Relaxed structures from a DFT study of Se on Si's site next to a vacancy of Si in Si (Fd-3m)

They can include metastable forms, forms that only their symmetry keeps from distorting, and reference structures, such as a clean host or a free molecule. Many lattices were held, and may come from another functional. Learned potentials proposed many of the starting structures, and made any amorphous part.

A supercell with the defect (1 Se and 214 Si atoms), relaxed in HSE06:
215
Lattice="16.3327 0 0 0 0 16.3327 0 -16.3327 0" pbc="T T T"
Si 11.626 -15.73 0.593
Si 0.673 -15.636 0.625
Si 6.125 -15.651 0.677
Si 8.884 -12.967 0.668
Si 3.409 -12.921 0.677
Si 14.289 -12.945 0.666
Si 0.676 -10.214 0.68
Si 6.145 -10.223 0.68
Si 11.574 -10.211 0.68
Si 3.42 -7.504 0.681
Si 8.844 -7.488 0.686
Si 14.289 -7.49 0.691
Si 0.764 -4.828 0.697
Si 6.127 -4.765 0.681
Si 11.529 -4.744 0.682
Si 3.416 -2.039 0.686
Si 8.844 -2.041 0.672
Si 13.12 -1.03 1.488
Si 10.269 -14.359 2.006
Si 4.759 -14.297 2.037
Si 15.663 -14.31 2.019
Si 2.036 -11.578 2.041
Si 7.515 -11.598 2.033
Si 12.937 -11.582 2.03
Si 4.777 -8.87 2.049
Si 15.65 -8.858 2.046
Si 10.218 -8.846 2.04
Si 7.479 -6.134 2.047
Si 12.92 -6.112 2.018
Si 4.776 -3.403 2.045
Si 2.031 -0.668 1.999
Si 7.487 -0.684 2.034
Si 2.087 -6.166 2.093
Si 10.17 -3.424 2.058
Se 15.668 -3.418 2.052
Si 14.274 -15.846 3.153
Si 11.675 -2.039 3.214
Si 3.394 -15.663 3.402
Si 8.878 -15.674 3.381
Si 11.593 -12.974 3.376
Si 0.668 -12.94 3.398
Si 6.139 -12.948 3.397
Si 3.406 -10.227 3.405
Si 8.868 -10.227 3.399
Si 14.289 -10.221 3.403
Si 0.693 -7.523 3.417
Si 6.134 -7.505 3.41
Si 11.578 -7.48 3.411
Si 3.446 -4.781 3.42
Si 8.821 -4.773 3.419
Si 6.132 -2.042 3.407
Si 14.294 -4.839 3.464
Si 0.766 -2.047 3.454
Si 12.971 -14.412 4.638
Si 7.51 -14.31 4.749
Si 10.232 -11.602 4.748
Si 12.93 -3.374 4.714
Si 10.285 -0.718 4.675
Si 15.62 -0.701 4.701
Si 2.037 -14.295 4.756
Si 4.775 -11.585 4.761
Si 15.652 -11.58 4.765
Si 2.054 -8.871 4.783
Si 7.503 -8.865 4.764
Si 12.933 -8.855 4.764
Si 15.691 -6.165 4.797
Si 4.788 -6.145 4.788
Si 10.205 -6.126 4.765
Si 2.084 -3.446 4.794
Si 7.48 -3.407 4.779
Si 4.766 -0.683 4.762
Si 0.669 -15.675 6.086
Si 6.14 -15.659 6.117
Si 11.591 -15.677 6.072
Si 14.287 -12.996 6.061
Si 3.406 -12.94 6.122
Si 8.858 -12.942 6.114
Si 0.677 -10.221 6.139
Si 6.131 -10.217 6.123
Si 11.575 -10.227 6.118
Si 3.405 -7.493 6.141
Si 8.855 -7.495 6.129
Si 14.287 -7.501 6.141
Si 6.13 -4.767 6.15
Si 11.586 -4.76 6.1
Si 14.294 -2.051 6.107
Si 3.416 -2.04 6.14
Si 8.891 -2.044 6.082
Si 0.689 -4.773 6.152
Si 4.77 -14.3 7.479
Si 10.23 -14.311 7.453
Si 15.649 -14.311 7.465
Si 2.046 -11.58 7.491
Si 7.494 -11.578 7.478
Si 12.942 -11.602 7.457
Si 4.771 -8.855 7.493
Si 10.219 -8.857 7.485
Si 15.658 -8.849 7.503
Si 2.047 -6.132 7.513
Si 7.499 -6.131 7.499
Si 12.935 -6.115 7.484
Si 4.763 -3.409 7.509
Si 10.224 -3.402 7.473
Si 15.648 -3.401 7.49
Si 2.025 -0.687 7.476
Si 7.512 -0.69 7.463
Si 12.935 -0.686 7.47
Si 3.392 -15.655 8.835
Si 8.862 -15.657 8.829
Si 14.291 -15.659 8.842
Si 0.674 -12.942 8.84
Si 6.126 -12.932 8.839
Si 11.574 -12.943 8.83
Si 8.848 -10.21 8.842
Si 14.286 -10.211 8.848
Si 11.573 -7.479 8.846
Si 6.135 -2.038 8.847
Si 11.577 -2.041 8.844
Si 3.401 -10.209 8.852
Si 0.671 -7.477 8.876
Si 6.125 -7.485 8.855
Si 3.39 -4.756 8.877
Si 8.863 -4.76 8.851
Si 14.287 -4.756 8.859
Si 0.67 -2.038 8.856
Si 2.037 -14.298 10.208
Si 7.492 -14.294 10.19
Si 12.931 -14.293 10.204
Si 4.766 -11.57 10.207
Si 10.215 -11.57 10.193
Si 15.651 -11.567 10.205
Si 2.041 -8.843 10.218
Si 7.489 -8.847 10.21
Si 12.937 -8.816 10.228
Si 4.761 -6.122 10.219
Si 10.223 -6.118 10.222
Si 15.645 -6.101 10.241
Si 2.019 -3.393 10.238
Si 7.492 -3.4 10.212
Si 12.933 -3.39 10.224
Si 4.743 -0.683 10.206
Si 10.215 -0.678 10.206
Si 15.644 -0.679 10.222
Si 6.113 -15.647 11.546
Si 0.678 -15.652 11.582
Si 11.574 -15.651 11.575
Si 3.396 -12.925 11.564
Si 8.845 -12.924 11.554
Si 14.293 -12.927 11.564
Si 0.672 -10.195 11.576
Si 6.121 -10.202 11.57
Si 11.569 -10.198 11.558
Si 3.394 -7.475 11.581
Si 8.847 -7.479 11.57
Si 14.277 -7.423 11.631
Si 6.118 -4.755 11.577
Si 0.645 -4.727 11.624
Si 11.577 -4.749 11.595
Si 3.369 -2.026 11.6
Si 8.852 -2.036 11.573
Si 14.279 -2.025 11.6
Si 4.762 -14.287 12.919
Si 10.201 -14.28 12.917
Si 15.647 -14.287 12.929
Si 2.036 -11.56 12.929
Si 7.487 -11.562 12.925
Si 12.93 -11.557 12.915
Si 4.758 -8.839 12.935
Si 10.215 -8.837 12.928
Si 15.644 -8.822 12.946
Si 2.026 -6.107 12.943
Si 7.483 -6.118 12.932
Si 4.745 -3.394 12.938
Si 10.213 -3.391 12.946
Si 7.466 -0.675 12.908
Si 12.941 -6.019 13.044
Si 15.624 -3.349 13.016
Si 1.99 -0.682 12.993
Si 12.929 -0.659 12.965
Si 3.402 -15.643 14.285
Si 8.804 -15.627 14.259
Si 14.324 -15.648 14.318
Si 0.683 -12.928 14.286
Si 6.113 -12.915 14.284
Si 11.561 -12.91 14.272
Si 3.39 -10.193 14.293
Si 8.846 -10.196 14.289
Si 14.289 -10.204 14.291
Si 6.118 -7.476 14.295
Si 11.57 -7.469 14.3
Si 0.66 -7.445 14.316
Si 8.846 -4.759 14.293
Si 3.374 -4.746 14.311
Si 6.12 -2.038 14.287
Si 11.552 -2.018 14.325
Si 0.555 -1.948 14.427
Si 14.23 -4.555 14.495
Si 2.06 -14.276 15.645
Si 7.47 -14.277 15.643
Si 12.924 -14.277 15.607
Si 10.207 -11.563 15.644
Si 15.648 -11.573 15.648
Si 7.48 -3.4 15.649
Si 4.764 -0.673 15.645
Si 10.15 -0.653 15.606
Si 4.76 -11.554 15.651
Si 2.024 -8.833 15.659
Si 7.483 -8.841 15.653
Si 12.928 -8.843 15.652
Si 4.753 -6.113 15.657
Si 10.197 -6.129 15.656
Si 15.609 -6.071 15.686
Si 2.007 -3.349 15.666
Si 15.44 -0.676 15.886
Si 12.852 -3.11 15.968
